Relaxed surfaces of PtCu3Be4 (I4/mmm)

Miller indices refer to the conventional cell with roughly a = 3.8 Å, c = 10.9 Å. A slab's termination, or an adsorbate's site, needn't be the most stable one. Unless it was free, the lattice is the bulk crystal's, which may come from another functional.

A (001) slab (12 Be, 9 Cu and 3 Pt atoms), relaxed in r2SCAN with the first 8 atoms held:
24
Lattice="3.8286 0 0 0 3.8286 0 0 0 29.4381" pbc="T T F"
Cu 0 0 12.638
Cu 1.914 1.914 12.623
Be 1.914 0 13.959
Be 0 1.914 13.959
Pt 0 0 15.387
Cu 1.914 1.914 15.387
Be 1.914 0 16.815
Be 0 1.914 16.815
Cu 0 0 7.141
Cu 1.914 1.914 7.148
Be 1.914 0 8.429
Be 0 1.914 8.429
Cu 0 0 9.925
Pt 1.914 1.914 9.874
Be 1.914 0 11.297
Be 0 1.914 11.297
Cu 0 0 18.128
Cu 1.914 1.914 18.164
Be 1.914 0 19.452
Be 0 1.914 19.452
Cu 0 0 20.773
Pt 1.914 1.914 21.094
Be 1.914 0 22.119
Be 0 1.914 22.119

A (114) slab (24 Be, 18 Cu and 6 Pt atoms), relaxed in r2SCAN:
48
Lattice="5.4144 0 0 2.7072 7.7271 0 0 0 23.9475" pbc="T T F"
Cu 2.707 5.8 7.129
Be 1.227 0.058 7.192
Be 4.187 0.058 7.192
Cu 2.707 2.095 7.225
Be 4.15 3.967 7.188
Be 6.679 3.967 7.188
Cu 5.414 5.893 7.173
Pt 5.414 2.022 7.257
Pt 2.707 0.101 9.034
Be 4.039 5.894 8.97
Be 6.789 5.894 8.97
Be 1.335 2.08 9.114
Be 4.079 2.08 9.114
Cu 2.707 3.98 9.071
Cu 5.414 0.128 9.207
Cu 5.414 3.999 9.171
Cu 2.707 2.058 10.936
Cu 5.414 5.873 10.918
Cu 5.414 2.08 11.036
Be 1.402 3.947 11.047
Be 4.013 3.947 11.047
Pt 2.707 5.939 10.974
Be 1.429 0.161 11.077
Be 3.986 0.161 11.077
Cu 5.414 0.235 12.912
Be 1.429 2.154 12.871
Be 3.986 2.154 12.871
Be 4.109 6.094 12.9
Be 6.72 6.094 12.9
Cu 2.707 0.257 13.012
Pt 5.414 4.103 12.973
Cu 2.707 4.169 13.029
Cu 5.414 2.186 14.741
Be 1.335 0.234 14.834
Be 4.079 0.234 14.834
Cu 2.707 6.043 14.776
Pt 2.707 2.213 14.914
Cu 5.414 6.062 14.877
Be 4.082 4.148 14.978
Be 6.747 4.148 14.978
Cu 2.707 0.219 16.723
Pt 5.414 0.293 16.691
Be 1.227 2.257 16.756
Be 4.187 2.257 16.756
Cu 2.707 4.148 16.775
Cu 5.414 4.242 16.818
Be 3.971 6.075 16.759
Be 6.857 6.075 16.759

A (100) slab (24 Be, 18 Cu and 6 Pt atoms), relaxed in r2SCAN:
48
Lattice="3.8286 0 0 0 11.0258 0 0 0 23.7915" pbc="T T F"
Be 1.914 1.363 7.113
Cu 0 2.762 7.149
Cu 0 5.513 7.148
Cu 0 8.263 7.149
Be 1.914 9.662 7.113
Pt 0 0 7.169
Be 1.914 4.113 7.193
Be 1.914 6.912 7.193
Be 0 1.392 8.985
Cu 1.914 2.743 9.04
Be 0 4.109 8.97
Be 0 6.917 8.97
Cu 1.914 8.283 9.04
Be 0 9.634 8.985
Cu 1.914 0 9.097
Pt 1.914 5.513 9.098
Pt 0 0 10.945
Cu 0 2.743 10.872
Cu 0 5.513 10.933
Cu 0 8.282 10.872
Be 1.914 1.445 10.991
Be 1.914 4.049 10.978
Be 1.914 6.977 10.978
Be 1.914 9.581 10.991
Be 0 1.464 12.814
Be 0 4.068 12.8
Pt 1.914 5.513 12.846
Be 0 6.958 12.8
Be 0 9.562 12.814
Cu 1.914 0 12.858
Cu 1.914 2.769 12.92
Cu 1.914 8.256 12.92
Pt 0 0 14.694
Cu 0 5.513 14.694
Be 1.914 1.404 14.822
Cu 0 2.77 14.752
Be 1.914 4.121 14.806
Be 1.914 6.905 14.806
Cu 0 8.256 14.752
Be 1.914 9.622 14.822
Cu 1.914 0 16.643
Be 0 1.4 16.599
Cu 1.914 2.75 16.642
Pt 1.914 5.513 16.623
Cu 1.914 8.275 16.642
Be 0 9.626 16.599
Be 0 4.149 16.679
Be 0 6.876 16.679

A (101) slab (24 Be, 18 Cu and 6 Pt atoms), relaxed in r2SCAN:
48
Lattice="6.1417 0 0 2.3866 7.2757 0 0 0 25.0702" pbc="T T F"
Cu 7.548 5.586 7.358
Be 1.821 3.402 7.757
Be 3.096 7.061 7.76
Cu 3.654 4.811 8.059
Cu 2.537 1.209 8.164
Be 5.43 6.277 8.368
Be 4.356 2.6 8.465
Pt 4.917 0.365 8.904
Pt 6.077 4.091 8.887
Be 6.679 1.845 8.953
Be 1.907 5.413 9.506
Cu 2.458 3.167 9.859
Cu 3.685 6.912 9.888
Be 3.141 1.016 10.319
Be 4.221 4.633 10.282
Cu 5.009 2.392 10.722
Cu 6.078 6.064 10.737
Be 6.811 3.863 11.129
Be 5.611 0.13 11.186
Cu 1.267 1.609 11.559
Cu 2.492 5.228 11.686
Be 3.08 3.013 12.085
Be 4.244 6.678 12.109
Pt 3.755 0.783 12.535
Pt 4.948 4.421 12.535
Be 5.652 2.163 12.961
Be 6.817 5.829 12.985
Cu 1.263 3.613 13.384
Cu 2.488 7.233 13.511
Be 1.899 1.436 13.885
Be 3.086 4.979 13.941
Cu 3.819 2.777 14.333
Cu 4.888 6.45 14.349
Be 4.369 0.55 14.751
Be 5.676 4.209 14.788
Cu 6.212 1.93 15.183
Cu 7.439 5.675 15.211
Be 1.848 3.429 15.565
Be 3.218 6.997 16.117
Pt 2.594 1.201 16.166
Pt 3.82 4.751 16.183
Be 5.541 6.241 16.605
Be 4.467 2.565 16.702
Cu 4.973 0.357 16.906
Cu 6.243 4.03 17.011
Be 0.66 1.78 17.31
Be 1.934 5.439 17.313
Cu 2.349 3.256 17.712

A (116) slab (56 Be, 42 Cu and 14 Pt atoms), relaxed in r2SCAN:
112
Lattice="5.4144 0 0 0 19.6319 0 0 0 24.8757" pbc="T T F"
Cu 0 1.509 7.342
Cu 2.707 1.551 7.362
Be 1.421 13.595 7.519
Be 3.993 13.595 7.519
Be 1.27 3.381 7.716
Be 4.144 3.381 7.716
Pt 0 15.258 7.831
Cu 2.707 15.45 7.84
Pt 0 5.254 8.102
Cu 2.707 5.334 8.099
Be 1.255 17.176 8.246
Be 4.159 17.176 8.246
Be 1.285 7.156 8.357
Be 4.129 7.156 8.357
Cu 2.707 18.963 8.593
Cu 2.707 8.936 8.657
Cu 0 9.02 8.693
Cu 0 19.022 8.656
Be 1.432 10.846 8.908
Be 3.983 10.846 8.908
Be 1.368 1.179 9.134
Be 4.046 1.179 9.134
Pt 2.707 12.739 9.093
Cu 0 12.849 9.202
Pt 2.707 3.097 9.596
Be 1.351 14.829 9.648
Be 4.064 14.829 9.648
Cu 0 3.082 9.707
Be 1.33 5.004 9.966
Be 4.084 5.004 9.966
Cu 0 16.747 10.139
Cu 2.707 16.762 10.052
Cu 2.707 6.861 10.245
Cu 0 6.894 10.299
Be 1.354 8.775 10.497
Be 4.061 8.775 10.497
Be 1.365 18.615 10.471
Be 4.049 18.615 10.471
Pt 0 10.722 10.795
Cu 2.707 10.687 10.912
Pt 0 0.842 11.041
Cu 2.707 0.844 11.014
Be 1.379 12.636 11.156
Be 4.036 12.636 11.156
Cu 2.707 14.472 11.421
Cu 0 14.495 11.519
Be 1.41 2.742 11.563
Be 4.004 2.742 11.563
Cu 2.707 4.659 11.822
Cu 0 4.611 11.856
Be 1.396 16.315 11.925
Be 4.018 16.315 11.925
Be 1.321 6.499 12.12
Be 4.094 6.499 12.12
Cu 0 8.432 12.438
Pt 2.707 8.432 12.438
Cu 0 18.248 12.438
Pt 2.707 18.248 12.438
Be 1.321 10.366 12.756
Be 4.094 10.366 12.756
Be 1.396 0.55 12.95
Be 4.018 0.55 12.95
Cu 0 12.253 13.02
Cu 2.707 12.205 13.054
Be 1.41 14.123 13.312
Be 4.004 14.123 13.312
Cu 0 2.37 13.356
Cu 2.707 2.392 13.454
Be 1.379 4.229 13.719
Be 4.036 4.229 13.719
Pt 0 16.023 13.834
Cu 2.707 16.021 13.862
Cu 2.707 6.178 13.964
Pt 0 6.143 14.081
Be 1.354 8.089 14.379
Be 4.061 8.089 14.379
Be 1.365 17.882 14.405
Be 4.049 17.882 14.405
Cu 0 9.97 14.577
Cu 2.707 10.004 14.63
Cu 0 0.118 14.736
Cu 2.707 0.102 14.824
Be 1.33 11.86 14.91
Be 4.084 11.86 14.91
Be 1.351 2.036 15.227
Be 4.064 2.036 15.227
Cu 0 13.783 15.169
Pt 2.707 13.768 15.28
Cu 0 4.016 15.673
Be 1.368 15.686 15.742
Be 4.046 15.686 15.742
Pt 2.707 4.125 15.783
Be 1.432 6.019 15.968
Be 3.983 6.019 15.968
Cu 0 7.845 16.183
Cu 2.707 7.929 16.219
Cu 0 17.474 16.22
Cu 2.707 17.533 16.283
Be 1.285 9.709 16.519
Be 4.129 9.709 16.519
Be 1.255 19.321 16.63
Be 4.159 19.321 16.63
Cu 2.707 11.531 16.777
Pt 0 11.61 16.773
Cu 2.707 1.414 17.036
Pt 0 1.607 17.045
Be 1.27 13.483 17.16
Be 4.144 13.483 17.16
Be 1.421 3.27 17.356
Be 3.993 3.27 17.356
Cu 2.707 15.314 17.514
Cu 0 15.355 17.534

A (103) slab (32 Be, 24 Cu and 8 Pt atoms), relaxed in r2SCAN:
64
Lattice="7.6572 0 0 -1.9143 7.9607 0 0 0 24.8254" pbc="T T F"
Cu -0.002 3.842 7.414
Be -0.003 1.46 7.584
Be 3.828 1.53 7.683
Cu 1.916 7.021 7.921
Cu 5.732 7.021 7.974
Be 1.975 4.712 8.219
Be 5.67 4.706 8.202
Pt 1.887 2.414 8.445
Pt 5.768 2.408 8.451
Be 1.941 0.127 8.604
Be 5.71 0.12 8.587
Cu -0.008 5.751 9.005
Cu 3.828 5.78 9.083
Be 3.823 3.488 9.16
Be 0.004 3.427 9.603
Cu -0.003 0.986 9.786
Cu 3.827 1.106 9.855
Be 1.915 6.614 10.093
Be 5.737 6.572 10.165
Cu 5.682 4.31 10.429
Cu 1.974 4.333 10.45
Be 1.86 2.048 10.761
Be 5.792 2.052 10.795
Pt 0.006 7.607 11.008
Pt 3.818 7.652 11.034
Be -0.022 5.243 11.371
Be 3.851 5.301 11.43
Cu 3.828 2.974 11.729
Cu -0.002 2.975 11.822
Be 0.003 0.66 12.113
Be 3.827 0.638 12.154
Cu 1.905 6.234 12.376
Cu 5.752 6.275 12.449
Be 1.912 3.888 12.712
Be 5.745 3.911 12.671
Cu 1.917 1.573 13.003
Cu 5.743 1.575 13.097
Be 3.806 7.208 13.396
Be 0.022 7.266 13.455
Pt -0.006 4.902 13.817
Pt 3.839 4.857 13.791
Be 3.779 2.497 14.031
Be 0.054 2.5 14.064
Cu 3.89 0.238 14.396
Cu 7.597 0.216 14.375
Be 1.92 5.937 14.66
Be 5.742 5.895 14.732
Cu 5.744 3.442 14.97
Cu 1.918 3.562 15.039
Be 1.91 1.121 15.222
Be 5.748 1.06 15.666
Cu 3.829 6.73 15.743
Cu 0.008 6.758 15.821
Be -0.027 4.421 16.221
Be 3.862 4.428 16.239
Pt 0.027 2.135 16.38
Pt 3.803 2.14 16.375
Be 1.987 7.803 16.623
Be 5.682 7.797 16.606
Cu 1.925 5.488 16.851
Cu 5.741 5.488 16.905
Be 5.744 3.018 17.143
Be 1.917 3.088 17.241
Cu 1.916 0.706 17.411

A (112) slab (40 Be, 30 Cu and 10 Pt atoms), relaxed in r2SCAN:
80
Lattice="5.4144 0 0 0 12.2835 0 0 0 26.3769" pbc="T T F"
Cu 2.707 2.565 7.247
Cu 0 2.488 7.269
Be 1.422 0.732 7.794
Be 3.992 0.732 7.794
Be 1.307 6.712 7.953
Be 4.108 6.712 7.953
Cu 0 4.887 8.25
Pt 2.707 5 8.291
Cu 0 11.24 8.383
Pt 2.707 11.174 8.402
Be 1.389 9.298 8.844
Be 4.026 9.298 8.844
Be 1.379 3.107 8.953
Be 4.036 3.107 8.953
Cu 0 7.547 9.492
Cu 2.707 7.509 9.512
Cu 0 1.289 9.586
Cu 2.707 1.332 9.661
Be 1.352 5.639 10.106
Be 4.063 5.639 10.106
Be 1.374 11.779 10.18
Be 4.041 11.779 10.18
Pt 0 3.757 10.745
Cu 2.707 3.771 10.784
Pt 0 9.902 10.75
Cu 2.707 9.87 10.785
Be 1.326 1.88 11.387
Be 4.089 1.88 11.387
Be 1.335 8.006 11.354
Be 4.08 8.006 11.354
Cu 0 6.206 11.924
Cu 2.707 6.226 11.947
Cu 0 0.06 11.967
Cu 2.707 0.09 11.995
Be 1.34 4.441 12.604
Be 4.075 4.441 12.604
Be 1.34 10.577 12.622
Be 4.074 10.577 12.622
Cu 0 2.562 13.188
Pt 2.707 2.562 13.188
Cu 0 8.704 13.188
Pt 2.707 8.704 13.188
Be 1.34 0.682 13.773
Be 4.075 0.682 13.773
Be 1.34 6.83 13.755
Be 4.074 6.83 13.755
Cu 2.707 5.034 14.382
Cu 0 5.063 14.41
Cu 2.707 11.181 14.43
Cu 0 11.201 14.453
Be 1.326 3.244 14.99
Be 4.089 3.244 14.99
Be 1.335 9.401 15.023
Be 4.08 9.401 15.023
Pt 0 1.366 15.632
Cu 2.707 1.352 15.593
Pt 0 7.505 15.627
Cu 2.707 7.537 15.592
Be 1.374 5.628 16.197
Be 4.041 5.628 16.197
Be 1.352 11.768 16.271
Be 4.063 11.768 16.271
Cu 2.707 3.792 16.716
Cu 0 3.835 16.791
Cu 0 9.86 16.885
Cu 2.707 9.898 16.865
Be 1.379 2.016 17.423
Be 4.036 2.016 17.423
Be 1.389 8.109 17.533
Be 4.026 8.109 17.533
Cu 0 6.167 17.994
Pt 2.707 6.233 17.975
Pt 2.707 0.123 18.086
Cu 0 0.237 18.127
Be 1.307 10.695 18.424
Be 4.108 10.695 18.424
Be 1.422 4.391 18.582
Be 3.992 4.391 18.582
Cu 0 2.635 19.108
Cu 2.707 2.558 19.13

A (110) slab (16 Be, 12 Cu and 4 Pt atoms), relaxed in r2SCAN with the first 16 atoms held:
32
Lattice="5.4144 0 0 -2.7072 5.5129 0 0 0 23.6953" pbc="T T F"
Cu 0 0 9.817
Pt 2.707 0 9.817
Cu 2.707 2.749 9.817
Cu 0 2.764 9.817
Be 1.354 1.428 11.171
Be 4.061 1.428 11.171
Be -1.354 4.085 11.171
Be 1.354 4.085 11.171
Pt 0 0 12.524
Cu 2.707 0 12.524
Cu 0 2.749 12.524
Cu 2.707 2.764 12.524
Be 1.354 1.428 13.878
Be 4.061 1.428 13.878
Be -1.354 4.085 13.878
Be 1.354 4.085 13.878
Pt 0 0 7.126
Cu 2.707 0 7.066
Cu 0 2.759 7.148
Cu 2.707 2.754 7.148
Be 1.347 1.375 8.39
Be 4.067 1.375 8.39
Be -1.36 4.138 8.39
Be 1.36 4.138 8.39
Cu 0 0 15.249
Cu 2.707 2.727 15.231
Cu 0 2.785 15.231
Pt 2.707 0 15.377
Be 1.299 1.455 16.375
Be 4.115 1.455 16.375
Be -1.408 4.058 16.375
Be 1.408 4.058 16.375

A (102) slab (28 Be, 21 Cu and 7 Pt atoms), relaxed in r2SCAN:
56
Lattice="3.8286 0 0 0 13.4239 0 0 0 25.2834" pbc="T T F"
Be 1.914 7.951 7.39
Be 0 11.314 7.359
Be 1.914 10.228 7.548
Pt 0 9.09 8.014
Cu 1.914 12.369 8.045
Cu 0 2.464 8.124
Cu 1.914 5.678 8.103
Be 0 6.829 8.549
Be 0 0.106 8.656
Be 1.914 3.486 8.838
Pt 1.914 1.226 9.378
Cu 0 4.636 9.409
Cu 1.914 7.986 9.578
Cu 0 11.336 9.577
Be 1.914 5.641 10.34
Be 0 9.13 10.333
Be 1.914 12.493 10.326
Be 0 2.423 10.366
Pt 0 6.848 10.999
Cu 1.914 10.249 11.022
Cu 0 0.187 11.059
Cu 1.914 3.484 11.093
Be 1.914 1.33 11.815
Be 0 4.614 11.829
Be 1.914 8.041 11.911
Be 0 11.31 11.868
Cu 1.914 5.78 12.642
Cu 0 9.128 12.622
Pt 1.914 12.492 12.642
Cu 0 2.432 12.662
Be 0 0.25 13.416
Be 1.914 3.52 13.372
Be 0 6.946 13.454
Be 1.914 10.231 13.469
Cu 1.914 8.076 14.19
Cu 0 11.373 14.225
Cu 1.914 1.311 14.262
Pt 0 4.712 14.284
Be 1.914 5.92 14.943
Be 0 9.137 14.917
Be 0 2.431 14.951
Be 1.914 12.491 14.957
Cu 0 0.224 15.706
Cu 1.914 3.574 15.706
Cu 0 6.925 15.875
Pt 1.914 10.335 15.905
Be 1.914 8.075 16.446
Be 0 11.454 16.628
Be 0 4.732 16.734
Cu 1.914 5.883 17.181
Cu 0 9.096 17.159
Cu 1.914 12.615 17.238
Pt 0 2.47 17.27
Be 1.914 1.332 17.736
Be 0 0.247 17.924
Be 1.914 3.61 17.893

A (213) slab (56 Be, 42 Cu and 14 Pt atoms), relaxed in r2SCAN:
112
Lattice="6.1417 0 0 2.3866 16.9548 0 0 0 25.0843" pbc="T T F"
Pt 0.083 0.055 7.23
Be 6.878 15.609 7.489
Be 5.45 7.051 7.613
Cu 3.685 5.641 7.708
Cu 4.937 14.166 7.703
Be 1.894 4.154 7.879
Be 3.096 12.656 7.911
Cu 6.318 2.612 7.965
Be 4.409 1.023 8.108
Cu 7.513 11.141 8.052
Be 5.488 9.46 8.222
Cu 4.89 16.609 8.243
Cu 3.652 8.141 8.292
Be 2.987 15.096 8.371
Be 1.822 6.629 8.455
Pt 6.134 5.167 8.589
Pt 7.309 13.663 8.644
Be 4.289 3.668 8.678
Be 5.43 12.159 8.684
Cu 2.509 2.18 8.931
Cu 3.658 10.668 8.958
Be 1.865 9.226 9.21
Be 0.693 0.765 9.261
Cu 6.259 7.771 9.519
Cu 7.416 16.236 9.617
Be 4.328 6.382 9.676
Be 5.54 14.898 9.704
Cu 2.531 4.835 9.884
Cu 3.736 13.383 9.891
Be 0.72 3.351 10.061
Be 1.937 11.9 10.117
Pt 4.911 1.903 10.204
Pt 6.144 10.409 10.163
Be 3.059 0.41 10.368
Be 4.266 8.938 10.395
Cu 2.458 7.445 10.575
Cu 3.646 15.888 10.618
Be 6.798 5.876 10.758
Be 7.974 14.349 10.822
Cu 4.902 4.466 10.923
Cu 6.078 12.952 10.973
Be 3.017 2.953 11.114
Be 4.236 11.454 11.122
Cu 1.263 1.522 11.335
Cu 2.45 10.034 11.352
Be 6.822 8.612 11.62
Be 5.641 0.119 11.659
Pt 4.941 7.107 11.761
Pt 6.114 15.574 11.845
Be 3.071 5.671 11.983
Be 4.266 14.125 12.034
Cu 1.323 4.148 12.161
Cu 2.523 12.614 12.215
Be 5.674 2.656 12.345
Be 6.836 11.14 12.373
Cu 3.755 1.2 12.542
Cu 4.948 9.678 12.542
Be 3.06 8.216 12.711
Be 4.223 16.699 12.739
Cu 1.233 6.742 12.869
Cu 2.432 15.208 12.923
Be 5.63 5.23 13.051
Be 6.826 13.685 13.101
Pt 3.783 3.782 13.239
Pt 4.956 12.248 13.323
Be 1.869 2.282 13.425
Be 3.075 10.743 13.464
Cu 6.247 0.879 13.749
Cu 7.447 9.322 13.733
Be 5.661 7.902 13.962
Be 6.88 16.403 13.971
Cu 3.819 6.404 14.111
Cu 4.995 14.89 14.161
Be 1.923 5.007 14.262
Be 3.099 13.48 14.327
Cu 6.251 3.468 14.467
Cu 7.439 11.911 14.51
Be 4.451 1.991 14.716
Be 5.63 10.418 14.69
Pt 2.6 0.498 14.88
Pt 3.752 8.947 14.922
Be 1.818 7.456 14.967
Be 3.035 16.005 15.023
Cu 6.161 5.973 15.194
Cu 7.366 14.521 15.201
Be 4.357 4.458 15.38
Be 5.569 12.974 15.408
Cu 2.48 3.12 15.467
Cu 3.638 11.585 15.565
Be 0.676 1.636 15.823
Be 1.89 10.13 15.875
Cu 6.238 8.688 16.127
Cu 5.001 0.221 16.153
Pt 2.588 5.692 16.44
Be 4.467 7.197 16.4
Be 5.608 15.688 16.407
Pt 3.763 14.189 16.495
Be 1.933 12.727 16.629
Be 0.768 4.26 16.713
Cu 5.007 2.746 16.841
Cu 6.245 11.214 16.792
Be 4.409 9.896 16.863
Be 3.101 1.378 16.976
Cu 2.384 8.215 17.032
Cu 3.579 16.744 17.12
Be 6.801 6.7 17.173
Be 8.003 15.202 17.205
Cu 4.96 5.19 17.381
Cu 6.212 13.715 17.376
Be 4.447 12.305 17.471
Be 3.019 3.747 17.595
Pt 1.285 2.346 17.854
